Relaxed structures: monolayer GaSe on Hf(0001)

The learned potential PET-MAD placed the sheet on the contact. DFT then relaxed the sheet and the contact's outer planes.

The sheet on a slab of the contact (Ga6Hf16Se6), relaxed in r2SCAN+rVV10:
28
Lattice="0 6.4956 0 -5.6254 -3.2478 0 0 0 28.9784" pbc="T T F"
Hf -4.688 -1.624 7.082
Hf -1.875 0 7.082
Hf -4.688 1.624 7.082
Hf -1.875 3.248 7.082
Hf -2.813 -1.624 9.405
Hf 0 0 9.405
Hf -2.813 1.624 9.405
Hf 0 3.248 9.405
Hf -4.688 -1.624 12.006
Hf -1.875 0 12.006
Hf -4.688 1.624 12.006
Hf -1.875 3.248 12.006
Hf -2.785 1.656 14.414
Hf -0.038 3.301 14.434
Hf -2.771 4.844 14.369
Hf -0.049 6.467 14.371
Se -3.67 -0.109 16.363
Se -1.9 3.334 16.474
Se -0.042 0.003 17.135
Ga -2.14 1.253 18.029
Ga -4.862 -1.191 18.422
Ga -0.491 4.263 18.4
Ga -2.542 1.439 20.564
Ga -4.314 -1.774 20.714
Ga -0.739 4.76 20.766
Se -4.389 0.428 21.835
Se -0.66 0.448 21.823
Se -2.537 3.547 21.879

The sheet on a slab of the contact (Ga6Hf20Se6), relaxed in r2SCAN+rVV10:
32
Lattice="0 6.4956 0 -5.6254 -3.2478 0 0 0 31.4944" pbc="T T F"
Hf -2.813 -1.624 7.059
Hf 0 0 7.059
Hf -2.813 1.624 7.059
Hf 0 3.248 7.059
Hf -4.688 -1.624 9.394
Hf -1.875 0 9.394
Hf -4.688 1.624 9.394
Hf -1.875 3.248 9.394
Hf -2.813 -1.624 11.942
Hf 0 0 11.942
Hf -2.813 1.624 11.942
Hf 0 3.248 11.942
Hf -4.688 -1.624 14.42
Hf -1.875 0 14.42
Hf -4.688 1.624 14.42
Hf -1.875 3.248 14.42
Hf -2.854 -1.647 16.845
Hf -5.614 -0.009 16.789
Hf -5.591 3.251 16.849
Hf -2.822 1.647 16.956
Se -4.759 -1.527 18.735
Se -0.905 4.788 18.75
Se -2.547 1.212 19.737
Ga -0.455 -0.235 20.844
Ga -3.583 -0.9 20.984
Ga -3.439 3.094 21.089
Ga -1.233 -0.683 23.234
Ga -4.784 -0.58 23.191
Ga -3.019 2.651 23.417
Se -1.048 1.531 24.317
Se -4.955 1.519 24.442
Se -3.017 -1.662 24.585
